Relaxed structures: P42/mnm MoO2(101) on Fm-3m Cu(110)

2 cells of MoO2(101) on 6 of Cu(110), with [010] along [1-10]; the film is strained by +2.8% and −4.5% in the plane and +0.6% along its normal. The learned potential PET-MAD placed the film on the substrate, for up to three pairs of terminations. DFT then relaxed up to 6 Å on each side of the interface, with the rest of the substrate held and the rest of the film rigid, and the same atoms of each slab alone.

The interface (60 Cu, 20 Mo and 40 O atoms), relaxed in r2SCAN+rVV10:
120
Lattice="5.0479 0 0 0 10.7081 0 0 0 38.4" pbc="T T F"
Cu 1.266 1.783 7.441
Cu 3.789 1.783 7.441
Cu 1.266 5.352 7.441
Cu 3.789 5.352 7.441
Cu 1.266 8.921 7.441
Cu 3.789 8.921 7.441
Cu 0.004 3.568 8.576
Cu 2.528 3.568 8.576
Cu 0.004 7.137 8.576
Cu 2.528 7.137 8.576
Cu 0.004 10.706 8.576
Cu 2.528 10.706 8.576
Cu 1.267 1.785 9.873
Cu 3.791 1.785 9.873
Cu 1.267 5.354 9.873
Cu 3.791 5.354 9.873
Cu 1.267 8.924 9.873
Cu 3.791 8.924 9.873
Cu 0.001 0 11.108
Cu 2.525 0 11.108
Cu 0.001 3.569 11.108
Cu 2.525 3.569 11.108
Cu 0.001 7.139 11.108
Cu 2.525 7.139 11.108
Cu 1.262 1.785 12.347
Cu 3.786 1.785 12.347
Cu 1.262 5.354 12.347
Cu 3.786 5.354 12.347
Cu 1.262 8.924 12.347
Cu 3.786 8.924 12.347
Cu 2.522 3.569 13.605
Cu 5.045 3.57 13.609
Cu 2.521 7.152 13.608
Cu 5.047 7.152 13.623
Cu 2.522 10.694 13.611
Cu 5.044 10.693 13.619
Cu 1.254 1.76 14.842
Cu 3.784 5.38 14.847
Cu 3.775 1.765 14.853
Cu 1.261 5.37 14.856
Cu 1.258 8.93 14.893
Cu 3.78 8.916 14.888
Cu 2.52 3.568 16.081
Cu 5.038 3.568 16.082
Cu 2.503 7.158 16.122
Cu 2.524 10.686 16.139
Cu 5.03 10.684 16.148
Cu 0.006 7.161 16.161
Cu 1.275 1.816 17.308
Cu 3.751 5.314 17.327
Cu 3.756 1.827 17.372
Cu 1.265 5.293 17.385
Cu 3.768 8.915 17.487
Cu 1.266 8.96 17.54
Cu 5.031 3.542 18.526
Cu 2.531 0.123 18.627
Cu 5.038 0.146 18.56
Cu 2.489 3.548 18.64
Cu 5.038 7.001 18.575
Cu 2.505 7.051 18.559
O 0.052 0.8 20.378
O 4.788 3.509 20.384
O 0.115 6.225 20.377
O 4.811 8.86 20.44
Mo 3.627 2.004 20.705
Mo 1.215 4.747 20.735
Mo 3.677 7.466 20.803
Mo 1.222 10.043 20.767
O 2.113 2.927 21.541
O 2.751 5.624 21.529
O 2.758 0.286 21.57
O 2.134 8.334 21.573
O 4.589 1.973 22.632
O 0.281 4.635 22.631
O 4.61 7.309 22.681
O 0.28 10.023 22.689
Mo 1.13 2.934 23.333
Mo 3.734 5.61 23.347
Mo 3.74 0.275 23.351
Mo 1.139 8.307 23.368
O 2.202 1.371 23.914
O 2.663 4.041 23.907
O 2.209 6.724 23.91
O 2.671 9.406 23.916
O 4.736 0.709 25.026
O 0.127 3.381 25.008
O 4.744 6.054 25.012
O 0.129 8.738 25.027
Mo 1.173 1.806 25.563
Mo 3.698 4.479 25.566
Mo 1.173 7.16 25.563
Mo 3.698 9.833 25.566
O 2.134 0.153 26.31
O 2.731 2.829 26.305
O 2.134 5.507 26.31
O 2.731 8.184 26.305
O 0.217 1.805 27.344
O 4.652 4.48 27.345
O 0.217 7.159 27.344
O 4.652 9.834 27.345
Mo 1.114 0.129 28.099
Mo 3.758 2.804 28.099
Mo 1.114 5.483 28.099
Mo 3.758 8.158 28.099
O 2.661 1.213 28.639
O 2.208 3.89 28.635
O 2.661 6.567 28.639
O 2.208 9.244 28.635
O 4.749 3.177 29.845
O 4.749 8.531 29.845
O 0.119 0.499 29.856
O 0.119 5.853 29.856
Mo 3.553 1.62 30.265
Mo 1.321 4.297 30.264
Mo 3.553 6.974 30.265
Mo 1.321 9.651 30.264
O 2.612 0.054 30.99
O 2.257 2.732 30.993
O 2.612 5.409 30.99
O 2.257 8.086 30.993

The strained slab of P42/mnm MoO2(101) alone (20 Mo and 40 O atoms), relaxed in r2SCAN+rVV10:
60
Lattice="5.0479 0 0 0 10.7081 0 0 0 24" pbc="T T F"
O 0.019 0.744 6.717
O 4.827 3.421 6.718
O 0.019 6.098 6.718
O 4.827 8.775 6.717
Mo 3.748 2.05 7.24
Mo 1.099 4.728 7.24
Mo 3.748 7.404 7.24
Mo 1.099 10.082 7.24
O 2.71 0.201 7.838
O 2.136 2.878 7.836
O 2.71 5.555 7.838
O 2.136 8.232 7.837
O 4.641 1.929 8.977
O 0.204 4.607 8.977
O 4.641 7.283 8.977
O 0.204 9.961 8.977
Mo 3.692 0.249 9.717
Mo 1.154 2.926 9.715
Mo 3.692 5.603 9.717
Mo 1.154 8.281 9.715
O 2.195 1.339 10.257
O 2.65 4.016 10.258
O 2.195 6.694 10.257
O 2.65 9.37 10.258
O 4.722 0.7 11.348
O 0.123 3.377 11.346
O 4.722 6.054 11.348
O 0.123 8.731 11.346
Mo 1.161 1.792 11.911
Mo 3.685 4.465 11.913
Mo 1.161 7.146 11.911
Mo 3.685 9.819 11.913
O 2.122 0.14 12.657
O 2.719 2.816 12.652
O 2.122 5.494 12.657
O 2.719 8.17 12.652
O 0.205 1.791 13.692
O 4.64 4.466 13.692
O 0.205 7.145 13.692
O 4.64 9.821 13.692
Mo 1.101 0.115 14.447
Mo 3.746 2.79 14.446
Mo 1.101 5.469 14.447
Mo 3.746 8.144 14.446
O 2.649 1.199 14.986
O 2.196 3.876 14.982
O 2.649 6.553 14.986
O 2.196 9.23 14.982
O 0.107 0.485 16.203
O 4.737 3.163 16.192
O 0.107 5.839 16.203
O 4.737 8.517 16.192
Mo 3.54 1.606 16.613
Mo 1.309 4.283 16.611
Mo 3.54 6.96 16.613
Mo 1.309 9.637 16.611
O 2.6 0.041 17.338
O 2.245 2.718 17.341
O 2.6 5.395 17.338
O 2.245 8.072 17.341
